Relaxed crystal structures

KCu7S4 (P1), relaxed in r2SCAN:
{"group": "P1", "cell": {"a": 3.857, "b": 7.338, "c": 7.329, "alpha": 85.08, "beta": 75.28, "gamma": 76.63}, "sites": [["K", "1a", 0, 0, 0], ["Cu", "1a", 0.3147, 0.4423, 0.0701], ["Cu", "1a", 0.2603, 0.9282, 0.494], ["Cu", "1a", 0.4453, 0.5897, 0.6232], ["Cu", "1a", 0.7187, 0.3784, 0.3156], ["Cu", "1a", 0.8453, 0.5817, 0.8635], ["Cu", "1a", 1.0093, 0.657, 0.375], ["Cu", "1a", 0.9996, 0.3207, 0.6038], ["S", "1a", 0.2806, 0.1945, 0.3187], ["S", "1a", 0.4022, 0.3211, 0.789], ["S", "1a", 0.5676, 0.6652, 0.1719], ["S", "1a", 0.7418, 0.8253, 0.6441]]}

K3Cu3Sb2 (R-3m), relaxed in r2SCAN:
{"group": "R-3m", "cell": {"a": 5.989, "c": 21.756}, "sites": [["K", "3b", 0, 0, 0.5], ["K", "6c", 0, 0, 0.0849], ["Cu", "9e", 0.5, 0, 0], ["Sb", "6c", 0, 0, 0.2493]]}

KCu3WS4 (P21), relaxed in r2SCAN:
{"group": "P2_1", "cell": {"a": 9.433, "b": 5.448, "c": 24.559, "beta": 89.93}, "sites": [["W", "2a", 0.7501, -0.0002, -0.0004], ["W", "2a", 0.0833, 0, 0], ["W", "2a", 0.4166, -0.0002, 0.0002], ["S", "2a", 0.7497, 0.3334, 0.0638], ["S", "2a", 0.083, 0.3331, 0.0642], ["S", "2a", 0.4166, 0.3332, 0.0642], ["S", "2a", 0.2497, 0.8335, 0.0643], ["S", "2a", 0.9167, 0.8331, 0.0639], ["S", "2a", 0.5831, 0.8326, 0.0638], ["K", "2a", 0.749, 0.0007, 0.1818], ["S", "2a", 0.4224, 0.0012, 0.2115], ["S", "2a", 0.913, 0.5007, 0.2112], ["Cu", "2a", 0.7493, 0.5009, 0.2731], ["Cu", "2a", 0.2521, 0.0012, 0.27], ["Cu", "2a", 0.0019, 0.2525, 0.2708], ["Cu", "2a", 0.0021, 0.7489, 0.2708], ["Cu", "2a", 0.5004, 0.253, 0.2723], ["Cu", "2a", 0.5003, 0.7493, 0.2723], ["S", "2a", 0.0854, 0.0007, 0.3304], ["S", "2a", 0.5827, 0.5012, 0.3334], ["K", "2a", 0.7499, 0.001, 0.3865], ["K", "2a", 0.2508, 0.5009, 0.3854], ["S", "2a", 0.4157, 0.001, 0.44], ["S", "2a", 0.9181, 0.5009, 0.4395], ["Cu", "2a", 0.7508, 0.5009, 0.4996], ["Cu", "2a", 0, 0.2509, 0.5], ["Cu", "2a", 0.5, 0.2509, 0.5]]}

KCu3WS4 (P21), relaxed in r2SCANh:
{"group": "P2_1", "cell": {"a": 9.426, "b": 5.444, "c": 24.656, "beta": 89.92}, "sites": [["W", "2a", 0.75, -0.0002, -0.0003], ["W", "2a", 0.0834, -0.0001, 0], ["W", "2a", 0.4167, -0.0002, 0.0002], ["S", "2a", 0.7496, 0.3333, 0.0633], ["S", "2a", 0.083, 0.3329, 0.0637], ["S", "2a", 0.4166, 0.3331, 0.0637], ["S", "2a", 0.2497, 0.8333, 0.0638], ["S", "2a", 0.9167, 0.833, 0.0634], ["S", "2a", 0.583, 0.8325, 0.0634], ["K", "2a", 0.7489, 0.0007, 0.1813], ["S", "2a", 0.4231, 0.0011, 0.2112], ["S", "2a", 0.9122, 0.5006, 0.211], ["Cu", "2a", 0.7491, 0.5008, 0.2729], ["Cu", "2a", 0.2523, 0.0011, 0.2693], ["Cu", "2a", 0.0021, 0.2525, 0.2703], ["Cu", "2a", 0.0022, 0.7488, 0.2702], ["Cu", "2a", 0.5001, 0.253, 0.272], ["Cu", "2a", 0.5001, 0.7491, 0.272], ["S", "2a", 0.0855, 0.0007, 0.3296], ["S", "2a", 0.5825, 0.5011, 0.3329], ["K", "2a", 0.7498, 0.0009, 0.3863], ["K", "2a", 0.2509, 0.5008, 0.3851], ["S", "2a", 0.4157, 0.0009, 0.4402], ["S", "2a", 0.918, 0.5008, 0.4397], ["Cu", "2a", 0.7507, 0.5009, 0.4997], ["Cu", "2a", 0, 0.2508, 0.5], ["Cu", "2a", 0.5, 0.2509, 0.5]]}

KCu3WS4 (P2), relaxed in r2SCAN:
{"group": "P2", "cell": {"a": 5.475, "b": 5.469, "c": 7.288, "beta": 111}, "sites": [["W", "1a", 0, 0, 0], ["Cu", "1a", 0, 0.4986, 0], ["Cu", "1c", 0.5, -0.0007, 0], ["Cu", "1c", 0.5, 0.4961, 0], ["K", "1d", 0.5, 0.7417, 0.5], ["S", "2e", 0.3427, 0.2421, 0.2001], ["S", "2e", 0.8516, 0.752, 0.198]]}
